Relaxed point defects in Cd2SeTe (P3m1)

Each is one defect in a periodic cell, named by the atoms that it adds and removes. Nearby atoms may have rearranged, and its site needn't be the most stable one. Unless it was free, the lattice is the bulk crystal's, which may come from another functional.

One Se vacancy (Cd24Se11Te12, charge +2), relaxed in r2SCAN+rVV10:
47
Lattice="8.9181 0 -7.3027 -4.4591 7.7233 -7.3027 4.4591 7.7233 7.3027" pbc="T T T"
Te 2.203 8.955 -8.35
Te 6.679 9.01 -8.375
Te 4.418 5.157 -8.335
Cd 4.429 10.283 -7.405
Cd 2.17 6.383 -7.264
Cd 6.622 6.439 -7.304
Cd 0.01 10.303 -7.295
Cd 8.911 10.265 -7.276
Cd 6.65 14.093 -7.31
Se 4.479 10.327 -4.777
Se 4.38 2.642 -4.697
Se -2.183 6.35 -4.687
Se 6.621 6.548 -4.679
Se 8.92 10.335 -4.654
Se 0.146 10.365 -4.674
Se 6.687 14.069 -4.685
Se 2.262 6.46 -4.642
Cd 0.08 5.144 -3.876
Cd 2.352 9.024 -3.889
Cd 6.667 9.122 -3.888
Cd 4.437 12.823 -3.889
Cd 4.464 5.189 -3.818
Cd 8.947 12.874 -3.821
Cd 6.046 0.93 -3.709
Cd 8.948 5.928 -3.72
Cd -1.54 8.662 -3.708
Te 8.862 5.142 -1.085
Te 10.995 8.934 -1.072
Te 2.21 9.021 -1.077
Te 6.624 8.992 -1.077
Te 4.444 12.83 -1.078
Te 2.305 1.206 -1.049
Te 4.46 5.126 -1.034
Te -0.012 5.239 -1.033
Te -0.041 12.835 -1.023
Cd -0.041 2.539 -0.79
Cd 6.656 6.448 0.021
Cd 2.269 6.464 -0.032
Cd 4.424 10.279 0.023
Cd 8.814 10.31 -0.032
Cd 2.21 14.068 -0.02
Se 6.713 6.445 2.646
Se 2.35 6.522 2.603
Se 4.478 10.317 2.67
Cd 6.671 8.999 3.406
Cd 2.233 9.085 3.391
Cd 4.52 5.19 3.497

One Se vacancy (Cd24Se11Te12, charge -2), relaxed in r2SCAN+rVV10:
47
Lattice="8.9181 0 -7.3027 -4.4591 7.7233 -7.3027 4.4591 7.7233 7.3027" pbc="T T T"
Te 6.674 9.019 -8.651
Te 2.291 8.998 -8.495
Te 4.448 5.13 -8.409
Cd 6.734 6.472 -7.453
Cd 8.85 10.249 -7.365
Cd 4.509 10.28 -7.351
Cd -2.182 6.436 -7.3
Cd 2.214 6.436 -7.331
Cd 9.099 2.272 -6.333
Se 6.568 6.589 -4.783
Se 4.431 2.665 -4.684
Se 2.096 6.49 -4.664
Se -0.005 10.321 -4.736
Se 8.974 10.293 -4.687
Se 4.465 10.401 -4.693
Se -2.15 6.325 -4.639
Se 6.759 14.444 -4.629
Cd -2.494 9.062 -4.367
Cd 7.068 2.125 -3.987
Cd 8.347 4.652 -3.966
Cd 4.381 5.263 -3.971
Cd 8.872 12.924 -3.973
Cd 4.589 13.016 -3.967
Cd 2.219 9.093 -3.907
Cd 6.692 9.099 -3.907
Cd -0.001 5.022 -3.671
Te 2.173 1.3 -1.065
Te 4.415 5.163 -1.101
Te 8.964 5.154 -1.13
Te 2.214 8.941 -1.053
Te 6.728 8.978 -1.063
Te 4.467 12.82 -1.11
Te 0.003 12.872 -1.049
Te 11.384 9.109 -0.907
Te -0.002 4.829 -0.8
Cd 4.493 2.525 -0.105
Cd 6.703 6.356 -0.029
Cd 11.139 6.487 0.035
Cd 4.464 10.246 0.005
Cd 8.999 10.261 -0.028
Cd 2.15 6.365 0.097
Se 6.684 6.417 2.625
Se 2.043 6.328 2.743
Se 4.474 10.222 2.653
Cd 4.375 5.167 3.385
Cd 6.756 8.983 3.428
Cd 2.253 8.901 3.515

One Se vacancy (Cd24Se11Te12, charge -1, atomic moments summing to 0.5 μB), loosely relaxed in r2SCAN+rVV10:
47
Lattice="8.9181 0 -7.3027 -4.4591 7.7233 -7.3027 4.4591 7.7233 7.3027" pbc="T T T"
Te 2.276 9.021 -8.557
Te 6.641 9.034 -8.572
Te 4.426 5.1 -8.393
Cd 6.696 6.455 -7.456
Cd 2.223 6.47 -7.359
Cd -2.233 6.455 -7.306
Cd 4.449 10.313 -7.343
Cd 8.855 10.263 -7.35
Cd 8.917 2.512 -6.272
Se 6.627 6.516 -4.779
Se -0.015 10.31 -4.758
Se 2.165 6.47 -4.688
Se 8.958 10.271 -4.681
Se 4.455 10.386 -4.697
Se 6.742 14.328 -4.698
Se 4.523 2.59 -4.613
Se -2.172 6.329 -4.641
Cd -2.362 8.992 -4.19
Cd 7.1 1.653 -4.124
Cd 8.709 4.872 -4.127
Cd 4.44 5.207 -3.952
Cd 2.22 9.06 -3.913
Cd 6.681 9.056 -3.916
Cd 8.88 12.877 -3.94
Cd 4.528 12.986 -3.921
Cd 0.043 5.051 -3.737
Te 8.906 5.138 -1.218
Te 4.418 5.165 -1.094
Te 2.203 8.976 -1.069
Te 6.693 8.994 -1.072
Te -0.019 12.868 -1.068
Te 4.443 12.863 -1.079
Te 2.042 1.374 -0.887
Te -0.012 4.887 -0.856
Te 11.332 9.125 -0.887
Cd 4.467 2.525 -0.137
Cd 11.086 6.47 -0.058
Cd 2.154 6.398 0.037
Cd 6.692 6.389 -0.029
Cd 8.939 10.238 0.032
Cd 4.446 10.273 0.01
Se 6.694 6.472 2.637
Se 2.135 6.386 2.697
Se 4.495 10.234 2.661
Cd 4.436 5.152 3.386
Cd 2.256 8.971 3.546
Cd 6.746 9.022 3.556

One Te vacancy (Cd24Se12Te11, charge +2), relaxed in r2SCAN+rVV10:
47
Lattice="8.9181 0 -7.3027 -4.4591 7.7233 -7.3027 4.4591 7.7233 7.3027" pbc="T T T"
Te 4.375 5.201 -8.376
Te 2.279 8.882 -8.433
Cd 0.065 10.24 -7.399
Cd 2.124 6.373 -7.211
Cd 6.66 5.931 -7.119
Cd 4.007 10.513 -7.119
Se 4.466 2.611 -4.687
Se 8.919 2.62 -4.688
Se -2.222 6.416 -4.703
Se 0.064 10.328 -4.719
Se 2.257 6.44 -4.61
Se 6.714 6.452 -4.605
Cd -2.197 9.029 -4.607
Se 4.464 10.322 -4.599
Se 8.96 10.328 -4.575
Se 6.689 14.181 -4.626
Cd 6.681 1.321 -3.966
Cd 0.024 5.135 -3.953
Cd 8.98 5.177 -3.894
Cd 2.235 8.999 -3.888
Cd 6.714 9.036 -3.904
Cd 8.918 12.929 -3.889
Cd 4.476 5.145 -3.836
Cd 4.462 12.922 -3.846
Te 8.958 5.144 -1.074
Te 0.014 5.207 -1.115
Te 2.151 8.9 -1.073
Te 6.659 8.999 -1.096
Te -0.133 12.833 -1.132
Te 2.212 1.26 -1.038
Te 4.479 5.126 -1.031
Te 11.107 9.018 -1.027
Te 4.405 12.813 -1.04
Cd -0.033 2.613 -0.062
Cd 2.137 14.081 -0.078
Cd 6.709 6.444 -0.016
Cd 4.401 10.212 -0.03
Cd 8.856 10.316 -0.032
Cd 2.254 6.357 0.077
Cd 11.12 6.469 0.071
Cd 0.405 10.532 0.198
Se 6.725 6.473 2.627
Se 4.486 10.299 2.614
Se 2.262 6.473 2.684
Cd 4.509 5.184 3.337
Cd 6.721 9.039 3.417
Cd 2.306 9.034 3.471

One Te vacancy (Cd24Se12Te11, charge -2), relaxed in r2SCAN+rVV10:
47
Lattice="8.9181 0 -7.3027 -4.4591 7.7233 -7.3027 4.4591 7.7233 7.3027" pbc="T T T"
Cd 6.711 7.562 -8.535
Te 4.644 5.367 -8.31
Te 2.561 9.083 -8.279
Cd 0.153 10.241 -7.371
Cd 4.51 2.748 -7.284
Cd 2.27 6.462 -7.311
Cd 5.19 10.043 -7.204
Cd 7.989 10.05 -7.224
Se 6.735 6.497 -4.87
Se -2.231 6.262 -4.831
Se -0.022 10.238 -4.717
Se 6.713 14.169 -4.694
Se 4.542 2.602 -4.613
Se 9.053 2.574 -4.641
Se 2.248 6.421 -4.635
Se 4.451 10.212 -4.553
Se 8.873 10.241 -4.611
Cd 8.831 5.198 -3.87
Cd 4.612 5.251 -3.908
Cd 4.527 12.801 -3.902
Cd 6.817 1.301 -3.83
Cd 0.012 5.119 -3.82
Cd 2.189 8.996 -3.765
Cd 8.92 12.811 -3.836
Cd -2.148 8.811 -3.673
Cd 6.696 8.895 -3.722
Te 2.269 1.238 -1.052
Te -0.13 12.638 -1.071
Te 4.503 12.839 -1.06
Te 8.898 4.967 -1.018
Te 4.408 5.169 -1.047
Te -0.245 5.281 -1.001
Te 11.161 9.044 -1.032
Te 1.804 9.123 -0.937
Te 6.655 9.066 -0.879
Cd 11.099 6.42 -0.079
Cd 2.108 6.467 -0.073
Cd 2.125 14.003 -0.145
Cd 0.053 2.661 0.011
Cd 6.714 6.387 0.02
Cd 4.223 10.231 -0.008
Se 2.224 6.42 2.613
Se 6.71 6.389 2.685
Se 4.475 10.258 2.652
Cd 4.431 5.087 3.403
Cd 2.209 8.991 3.419
Cd 6.747 9.002 3.402

One Te vacancy (Cd24Se12Te11, charge -1, atomic moments summing to 0.5 μB), relaxed in r2SCAN+rVV10:
47
Lattice="8.9181 0 -7.3027 -4.4591 7.7233 -7.3027 4.4591 7.7233 7.3027" pbc="T T T"
Te 4.622 5.379 -8.347
Te 2.501 9.065 -8.279
Cd 6.677 7.515 -8.247
Cd 4.524 2.755 -7.283
Cd 2.246 6.443 -7.313
Cd 5.122 10.01 -7.31
Cd 8.134 9.993 -7.344
Cd 0.118 10.255 -7.315
Se 6.736 6.498 -4.906
Se -2.233 6.301 -4.718
Se 8.842 10.235 -4.695
Se 6.691 14.175 -4.701
Se 4.525 2.608 -4.621
Se 9.026 2.565 -4.612
Se 2.263 6.413 -4.645
Se -0.033 10.233 -4.649
Se 4.501 10.217 -4.647
Cd 4.621 5.246 -3.91
Cd 8.843 5.216 -3.886
Cd 4.511 12.801 -3.915
Cd 8.867 12.791 -3.868
Cd 6.771 1.294 -3.827
Cd 0.053 5.112 -3.798
Cd 2.238 8.991 -3.829
Cd -2.196 8.829 -3.713
Cd 6.697 8.883 -3.733
Te 4.433 5.161 -1.05
Te 11.153 9.053 -1.06
Te 4.471 12.847 -1.065
Te 2.252 1.257 -1.033
Te 8.921 4.95 -1.034
Te -0.234 5.31 -0.989
Te 1.887 9.101 -0.991
Te -0.114 12.646 -1.02
Te 6.678 9.061 -0.902
Cd 11.094 6.438 -0.08
Cd 2.145 6.459 -0.068
Cd 2.139 14.049 -0.059
Cd 0.026 2.658 0.024
Cd 6.729 6.386 0.025
Cd 4.27 10.247 0
Se 2.232 6.422 2.616
Se 6.699 6.392 2.688
Se 4.469 10.269 2.657
Cd 4.433 5.102 3.448
Cd 2.191 9.001 3.386
Cd 6.74 9.001 3.41

One interstitial Se atom (Cd24Se13Te12, charge -2), relaxed in r2SCAN+rVV10:
49
Lattice="8.9181 0 -7.3027 -4.4591 7.7233 -7.3027 4.4591 7.7233 7.3027" pbc="T T T"
Se 4.437 7.71 -12.788
Te 4.464 5.155 -8.479
Te 2.228 8.971 -8.48
Te 6.645 9.005 -8.473
Cd 2.19 6.375 -7.432
Cd 6.716 6.429 -7.415
Cd 0.001 10.241 -7.371
Cd 4.419 10.322 -7.417
Cd 8.855 10.303 -7.37
Cd 8.929 2.478 -7.069
Cd -2.33 6.448 -7.049
Cd 6.717 14.201 -7.022
Se 2.455 6.378 -4.771
Se 4.325 10.179 -4.753
Se 4.612 2.535 -4.721
Se 6.706 6.632 -4.75
Se -0.087 10.232 -4.719
Se 8.92 10.459 -4.716
Se 8.969 3.116 -4.491
Se -1.737 6.206 -4.474
Se 6.181 13.888 -4.447
Cd -2.424 8.894 -4.056
Cd 6.917 1.163 -4.045
Cd 8.906 13.135 -4.048
Cd 4.661 5.108 -3.935
Cd 2.123 8.905 -3.943
Cd 6.681 9.185 -3.934
Cd 0.419 4.977 -3.815
Cd 8.976 5.596 -3.823
Cd 4.041 12.641 -3.792
Te 2.224 1.239 -1.095
Te 4.455 5.126 -1.103
Te 2.186 8.988 -1.102
Te 6.67 9.013 -1.096
Te 11.156 9.011 -1.085
Te -0.056 12.886 -1.083
Te 0.045 5.028 -1.001
Te 8.971 5.245 -1.006
Te 4.304 12.844 -0.978
Cd 8.928 10.315 -0.07
Cd 2.211 6.418 -0.008
Cd 6.676 6.414 -0.018
Cd 4.428 10.265 0.001
Se 6.485 6.396 2.61
Se 2.312 6.679 2.609
Se 4.63 10.197 2.628
Cd 4.303 5.065 3.419
Cd 6.874 8.93 3.407
Cd 2.258 9.237 3.426

One interstitial Se atom (Cd24Se13Te12, charge -1, atomic moments summing to 0.7 μB), loosely relaxed in r2SCAN+rVV10:
49
Lattice="8.9181 0 -7.3027 -4.4591 7.7233 -7.3027 4.4591 7.7233 7.3027" pbc="T T T"
Se 4.656 7.626 -12.745
Te 4.442 5.138 -8.446
Te 2.225 8.991 -8.449
Te 6.642 9.011 -8.441
Cd 2.189 6.406 -7.409
Cd 6.677 6.43 -7.405
Cd 4.419 10.325 -7.387
Cd 8.868 10.283 -7.345
Cd 8.958 2.476 -7.14
Cd -2.259 6.422 -7.133
Cd 6.746 14.162 -7.114
Se 2.382 6.415 -4.751
Se 6.643 6.635 -4.75
Se 4.59 2.556 -4.703
Se -0.066 10.269 -4.721
Se 4.35 10.253 -4.73
Se 8.931 10.413 -4.695
Se 8.893 3.033 -4.541
Se -1.779 6.237 -4.483
Se 6.286 13.995 -4.509
Cd 6.898 1.203 -4
Cd -2.347 8.99 -3.986
Cd 8.913 13.041 -3.987
Cd 4.588 5.129 -3.932
Cd 2.15 8.957 -3.924
Cd 6.669 9.181 -3.917
Cd 0.405 4.929 -3.811
Cd 8.862 5.53 -3.829
Cd 4.102 12.753 -3.848
Te 2.243 1.239 -1.114
Te 4.44 5.137 -1.102
Te 2.188 8.98 -1.094
Te 6.675 9.008 -1.091
Te -0.017 12.858 -1.085
Te 0.007 5.047 -1.024
Te 8.96 5.225 -1.021
Te 11.163 8.995 -1.044
Te 4.362 12.834 -1.029
Cd 4.451 2.542 -0.067
Cd 2.198 6.412 -0.015
Cd 6.669 6.411 -0.031
Cd 4.429 10.259 -0.02
Cd 8.918 10.297 -0.042
Se 6.486 6.425 2.599
Se 2.23 6.598 2.616
Se 4.584 10.182 2.613
Cd 4.305 5.102 3.417
Cd 6.854 8.958 3.386
Cd 2.25 9.144 3.442

One interstitial Te atom (Cd24Se12Te13, charge -2), loosely relaxed in r2SCAN+rVV10:
49
Lattice="8.9181 0 -7.3027 -4.4591 7.7233 -7.3027 4.4591 7.7233 7.3027" pbc="T T T"
Te 4.441 7.713 -12.666
Te 6.664 9.024 -8.452
Te 4.476 5.135 -8.447
Te 2.201 8.973 -8.449
Cd 2.185 6.362 -7.451
Cd 6.733 6.434 -7.437
Cd 4.414 10.327 -7.442
Cd 8.941 2.6 -7.071
Cd -2.223 6.393 -7.056
Cd 6.615 14.154 -7.035
Se 2.498 6.373 -4.798
Se 6.692 6.66 -4.778
Se 4.303 10.139 -4.784
Se 4.574 2.551 -4.722
Se -0.051 10.263 -4.716
Se 8.917 10.415 -4.715
Se 8.982 3.205 -4.495
Se -1.652 6.166 -4.485
Se 6.09 13.846 -4.464
Cd 6.809 1.214 -3.983
Cd -2.317 8.942 -4.007
Cd 8.882 13.017 -3.985
Cd 0.489 4.936 -3.877
Cd 4.688 5.118 -3.935
Cd 8.977 5.673 -3.879
Cd 2.117 8.871 -3.941
Cd 6.652 9.193 -3.934
Cd 3.963 12.593 -3.859
Te 2.201 1.22 -1.074
Te 0.073 5.082 -1.058
Te 4.437 5.122 -1.111
Te 8.914 5.238 -1.061
Te 2.194 9.002 -1.107
Te 6.677 9.001 -1.102
Te 11.196 9.01 -1.06
Te -0.058 12.92 -1.052
Te 4.339 12.799 -1.04
Cd 4.424 2.522 -0.066
Cd -0.043 10.332 -0.07
Cd 8.945 10.279 -0.076
Cd 2.222 6.442 0.001
Cd 6.648 6.41 -0.012
Cd 4.443 10.248 0.009
Se 6.433 6.397 2.607
Se 2.332 6.726 2.609
Se 4.653 10.159 2.626
Cd 6.882 8.9 3.439
Cd 4.267 5.078 3.464
Cd 2.274 9.264 3.461

One interstitial Te atom (Cd24Se12Te13, charge -1, atomic moments summing to 0.6 μB), relaxed in r2SCAN+rVV10:
49
Lattice="8.9181 0 -7.3027 -4.4591 7.7233 -7.3027 4.4591 7.7233 7.3027" pbc="T T T"
Te 4.987 7.165 -12.226
Cd 2.54 8.835 -11.269
Te 2.168 8.913 -8.432
Te 6.634 9.042 -8.399
Te 4.319 5.068 -8.293
Cd 6.582 6.44 -7.443
Cd 4.347 10.282 -7.398
Cd 2.056 6.381 -7.25
Cd -2.295 6.506 -7.31
Cd -0.027 10.245 -7.318
Cd 8.873 10.288 -7.317
Cd 8.89 2.578 -7.204
Cd 6.633 14.066 -7.208
Se -0.786 7.113 -5.112
Se 6.699 6.543 -4.785
Se 4.342 10.21 -4.749
Se 8.879 10.21 -4.669
Se 0.115 10.545 -4.702
Se 4.678 2.489 -4.645
Se 8.978 2.933 -4.607
Se 2.523 6.339 -4.648
Se 6.179 13.99 -4.618
Cd 2.123 8.898 -3.97
Cd 4.695 5.046 -3.9
Cd 0.233 5.086 -3.865
Cd 8.922 5.438 -3.901
Cd 6.586 9.04 -3.899
Cd -2.114 9.231 -3.904
Cd 4.027 12.694 -3.883
Cd 8.403 12.628 -3.759
Te 2.167 1.356 -1.137
Te -0.082 5.116 -1.084
Te 4.42 5.111 -1.085
Te 8.849 5.168 -1.087
Te 2.148 8.974 -1.122
Te 6.635 9.006 -1.073
Te 4.324 12.794 -1.102
Te -0.064 12.854 -1.088
Te 11.149 8.949 -0.99
Cd 2.17 6.404 -0.068
Cd 6.616 6.42 -0.02
Cd 4.366 10.246 -0.025
Cd 8.895 10.217 0.041
Se 2.223 6.624 2.57
Se 6.54 6.57 2.603
Se 4.51 10.299 2.611
Cd 4.359 5.31 3.424
Cd 6.821 9.11 3.372
Cd 2.28 9.118 3.503

One interstitial Cd atom (Cd25Se12Te12, charge +2), relaxed in r2SCAN+rVV10:
49
Lattice="8.9181 0 -7.3027 -4.4591 7.7233 -7.3027 4.4591 7.7233 7.3027" pbc="T T T"
Cd 4.404 7.69 -9.62
Te 6.654 8.984 -8.365
Te 4.443 5.097 -8.346
Te 2.179 9.012 -8.336
Cd 8.911 2.544 -7.236
Cd 2.138 6.367 -7.221
Cd 6.743 6.362 -7.22
Cd 4.426 10.371 -7.222
Cd 6.665 14.18 -7.232
Se 4.389 2.66 -4.665
Se 8.935 10.194 -4.657
Se 0.115 10.361 -4.66
Se 8.953 2.563 -4.579
Se 6.732 6.437 -4.612
Se -2.235 6.464 -4.599
Se 2.24 6.464 -4.615
Se 4.506 10.351 -4.614
Se 6.779 14.224 -4.567
Cd 6.58 1.427 -3.96
Cd -2.066 9.093 -3.968
Cd 8.97 12.711 -3.971
Cd 4.483 5.222 -3.855
Cd 2.312 9.026 -3.869
Cd 0.023 5.162 -3.836
Cd 8.974 5.172 -3.828
Cd 6.675 8.995 -3.845
Cd 4.51 12.923 -3.83
Te 2.191 8.937 -1.058
Te 2.187 1.224 -1.025
Te 0.012 5.101 -1.021
Te 4.477 5.149 -1.045
Te 8.91 5.178 -1.01
Te 6.597 8.991 -1.038
Te 11.146 9.014 -1.028
Te 4.409 12.834 -1.018
Te -0.068 12.855 -1.026
Cd 4.286 2.632 0.037
Cd 2.231 6.382 0.046
Cd 8.854 10.104 0.03
Cd 0.094 10.326 0.031
Cd 4.372 10.264 0.049
Cd 2.177 14.101 0.043
Cd 6.676 6.432 0.062
Se 2.269 6.433 2.675
Se 6.744 6.468 2.689
Se 4.467 10.33 2.675
Cd 4.515 5.209 3.449
Cd 2.301 8.988 3.447
Cd 6.671 9.024 3.452

Te in place of one Cd atom (Cd23Se12Te13, charge +1, atomic moments summing to 0.6 μB), relaxed in r2SCAN+rVV10:
48
Lattice="8.9181 0 -7.3027 -4.4591 7.7233 -7.3027 4.4591 7.7233 7.3027" pbc="T T T"
Te 4.485 5.114 -8.371
Te 2.142 8.986 -8.292
Te 6.633 9.021 -8.314
Cd 2.247 6.384 -7.32
Cd -2.251 6.504 -7.349
Cd 6.665 6.452 -7.286
Cd 4.378 10.3 -7.286
Cd 8.884 10.292 -7.311
Cd 6.729 14.107 -7.248
Te 8.306 2.851 -7.081
Se 4.533 2.565 -4.681
Se -2.173 6.439 -4.697
Se 2.309 6.439 -4.676
Se 6.757 6.42 -4.662
Se 4.518 10.314 -4.652
Se 8.953 10.32 -4.675
Se 0.079 10.313 -4.649
Se 6.753 14.197 -4.631
Se 9.054 2.545 -4.367
Cd 0.067 5.116 -4.129
Cd 4.523 5.137 -3.901
Cd 2.309 9.017 -3.9
Cd 6.743 9.003 -3.915
Cd 4.522 12.886 -3.886
Cd 8.985 12.889 -3.893
Cd 6.727 1.295 -3.788
Cd 8.967 5.183 -3.79
Cd -2.038 8.953 -3.811
Te 10.968 8.906 -1.255
Te -0.008 5.237 -1.231
Te 2.038 1.38 -1.053
Te 4.486 5.085 -1.079
Te 2.148 8.925 -1.075
Te 6.613 8.978 -1.095
Te 0.011 12.861 -1.065
Te 4.432 12.885 -1.061
Te 8.912 5.176 -0.983
Cd 4.371 10.276 -0.089
Cd 4.337 2.529 0.027
Cd 2.295 6.356 -0.001
Cd 6.649 6.436 0.032
Cd 8.806 10.272 -0.008
Se 2.264 6.405 2.624
Se 4.543 10.265 2.561
Se 6.737 6.443 2.663
Cd 2.291 9.019 3.177
Cd 4.514 5.159 3.421
Cd 6.78 9.002 3.425

Cd in place of one Se atom (Cd25Se11Te12, charge +2), relaxed in r2SCAN+rVV10:
48
Lattice="8.9181 0 -7.3027 -4.4591 7.7233 -7.3027 4.4591 7.7233 7.3027" pbc="T T T"
Cd 4.483 10.311 -10.722
Te 4.407 5.129 -8.352
Te 6.649 9.018 -8.354
Te 2.219 8.967 -8.34
Cd 2.189 6.377 -7.256
Cd 6.597 6.41 -7.312
Cd 8.915 10.283 -7.28
Cd 6.693 14.104 -7.295
Cd 4.412 10.285 -7.245
Se 4.426 2.623 -4.657
Se 6.647 6.53 -4.685
Se 0.096 10.346 -4.67
Se 8.919 10.319 -4.656
Se 6.695 14.109 -4.668
Se -2.189 6.361 -4.646
Se 2.257 6.46 -4.637
Se 4.467 10.34 -4.648
Cd 0.081 5.134 -3.859
Cd 4.477 5.187 -3.857
Cd 2.295 9.013 -3.853
Cd 6.687 9.095 -3.855
Cd 6.388 1.115 -3.835
Cd 8.933 5.621 -3.826
Cd -1.803 8.794 -3.809
Cd 4.447 12.882 -3.846
Cd 8.935 12.867 -3.847
Te 4.454 5.133 -1.061
Te 8.885 5.128 -1.061
Te 11.011 8.942 -1.053
Te 2.308 1.2 -1.036
Te -0.014 5.238 -1.016
Te 2.21 9.016 -1.046
Te 6.645 8.989 -1.048
Te -0.021 12.84 -1.043
Te 4.445 12.836 -1.039
Cd -0.027 2.542 -0.667
Cd 4.461 2.599 0.004
Cd 6.642 6.436 0.016
Cd 2.271 6.454 -0.004
Cd 4.436 10.275 0.047
Cd 8.833 10.301 0.017
Cd 2.209 14.072 0.024
Se 6.71 6.438 2.641
Se 2.32 6.485 2.629
Se 4.485 10.294 2.694
Cd 6.703 8.986 3.421
Cd 2.221 9.055 3.408
Cd 4.511 5.176 3.468

Cd in place of one Se atom (Cd25Se11Te12, charge -2), relaxed in r2SCAN+rVV10:
48
Lattice="8.9181 0 -7.3027 -4.4591 7.7233 -7.3027 4.4591 7.7233 7.3027" pbc="T T T"
Cd 4.535 5.257 -11.161
Te 2.183 8.975 -8.748
Te 6.688 8.92 -8.395
Te 4.456 5.155 -8.316
Cd 2.195 6.53 -7.376
Cd 4.343 10.136 -7.414
Cd 0.061 10.204 -7.392
Cd -2.208 6.446 -7.263
Cd 8.816 10.295 -7.304
Cd 6.755 6.395 -7.248
Cd 6.651 14.04 -7.246
Cd 8.36 2.169 -7.011
Se 4.522 10.343 -4.752
Cd 6.803 1.525 -4.656
Se 4.324 2.632 -4.653
Se 2.225 6.472 -4.696
Se 0.358 10.356 -4.75
Se 8.953 10.414 -4.67
Se -2.081 6.376 -4.617
Se 6.689 6.538 -4.611
Se 6.729 14.203 -4.622
Cd 9.315 2.785 -4.456
Cd -1.905 9.051 -4.051
Cd 6.731 9.101 -3.95
Cd 4.478 5.214 -3.921
Cd 4.5 12.898 -3.943
Cd 8.96 5.315 -3.763
Cd 2.431 8.998 -3.819
Cd 0.078 5.115 -3.742
Te 10.782 8.804 -1.262
Te 4.416 5.118 -1.07
Te 6.546 8.98 -1.104
Te 4.436 12.844 -1.084
Te 0.007 12.874 -1.064
Te 2.129 8.903 -1.005
Te -0.068 4.819 -0.894
Te 8.821 5.104 -0.9
Te 2.025 1.358 -0.839
Cd 2.124 6.274 0.043
Cd 4.348 10.27 0.008
Cd 8.735 10.287 0.005
Cd 6.604 6.448 0.072
Se 4.559 10.332 2.638
Se 2.321 6.55 2.652
Se 6.718 6.508 2.711
Cd 2.296 9.128 3.272
Cd 4.498 5.161 3.392
Cd 6.682 9.015 3.645

Cd in place of one Se atom (Cd25Se11Te12, charge -4), relaxed in r2SCAN+rVV10:
48
Lattice="8.9181 0 -7.3027 -4.4591 7.7233 -7.3027 4.4591 7.7233 7.3027" pbc="T T T"
Cd 4.82 9.077 -12.046
Cd 6.777 10.377 -10.601
Te 4.423 5.137 -8.392
Te 2.102 9.047 -8.277
Te 6.652 8.937 -8.074
Cd 2.211 6.46 -7.299
Cd 4.375 10.38 -7.256
Cd 6.703 6.278 -7.187
Cd -0.199 10.223 -7.238
Cd 8.903 10.324 -7.21
Cd 8.851 2.997 -6.955
Se 4.475 2.597 -4.716
Se 2.297 6.398 -4.66
Se -2.382 6.764 -4.717
Se 6.552 13.989 -4.663
Se 6.937 6.209 -4.575
Se 4.551 10.193 -4.613
Se 8.999 10.336 -4.578
Se 0.244 10.422 -4.64
Cd 9.184 4.29 -4.43
Cd -0.173 5.31 -4.204
Cd 6.81 8.822 -4.006
Cd 8.936 12.963 -3.974
Cd 6.753 1.321 -3.907
Cd 4.579 5.155 -3.909
Cd 2.322 8.952 -3.912
Cd 4.393 12.741 -3.844
Te -0.054 5.274 -1.353
Te 8.848 5.102 -1.283
Te 1.987 1.4 -1.091
Te 6.653 8.943 -1.106
Te 2.189 9.026 -1.061
Te -0.124 12.87 -1.099
Te 4.393 5.115 -1.045
Te 11.247 9.046 -1.013
Te 4.355 12.918 -0.995
Cd 8.913 10.229 -0.07
Cd 6.712 6.328 -0.008
Cd 2.129 6.418 -0.009
Cd 10.942 6.421 0
Cd 4.453 10.282 -0.018
Cd 2.065 14.258 -0.032
Se 2.206 6.484 2.621
Se 6.76 6.5 2.636
Se 4.463 10.366 2.606
Cd 4.495 5.299 3.308
Cd 6.721 9.099 3.409
Cd 2.313 9.006 3.46

Cd in place of one Se atom (Cd25Se11Te12, charge -1, atomic moments summing to 0.5 μB), relaxed in r2SCAN+rVV10:
48
Lattice="8.9181 0 -7.3027 -4.4591 7.7233 -7.3027 4.4591 7.7233 7.3027" pbc="T T T"
Te 2.172 8.966 -8.766
Te 4.451 5.149 -8.322
Te 6.672 8.927 -8.339
Cd 2.199 6.525 -7.379
Cd 4.301 10.136 -7.415
Cd 0.045 10.196 -7.419
Cd 6.75 6.367 -7.259
Cd -2.206 6.456 -7.274
Cd 8.844 10.307 -7.317
Cd 6.658 14.034 -7.267
Cd 8.336 2.186 -7.013
Se 0.315 10.349 -4.762
Se 4.521 10.321 -4.758
Se 2.235 6.466 -4.7
Se 8.939 10.408 -4.682
Cd 6.807 1.457 -4.649
Se 4.343 2.608 -4.648
Se -2.107 6.435 -4.615
Se 6.731 6.493 -4.617
Se 6.717 14.163 -4.643
Cd 9.326 2.805 -4.437
Cd 4.484 5.197 -3.917
Cd -1.845 9.048 -3.885
Cd 6.732 9.073 -3.94
Cd 4.486 12.879 -3.927
Cd 8.989 12.971 -3.853
Cd 2.417 8.996 -3.831
Cd 0.066 5.146 -3.744
Cd 9.058 5.408 -3.723
Te 10.773 8.804 -1.257
Te 4.422 5.113 -1.075
Te 6.54 8.991 -1.106
Te 4.436 12.849 -1.079
Te 0.014 12.877 -1.073
Te 2.132 8.903 -1.023
Te -0.068 4.818 -0.903
Te 8.819 5.095 -0.915
Te 1.999 1.368 -0.835
Cd 2.127 6.276 0.004
Cd 4.339 10.276 0.004
Cd 8.729 10.287 0.013
Cd 6.6 6.46 0.057
Se 2.362 6.571 2.615
Se 4.539 10.359 2.637
Se 6.721 6.51 2.696
Cd 2.284 9.146 3.284
Cd 4.513 5.159 3.397
Cd 6.661 9.023 3.635
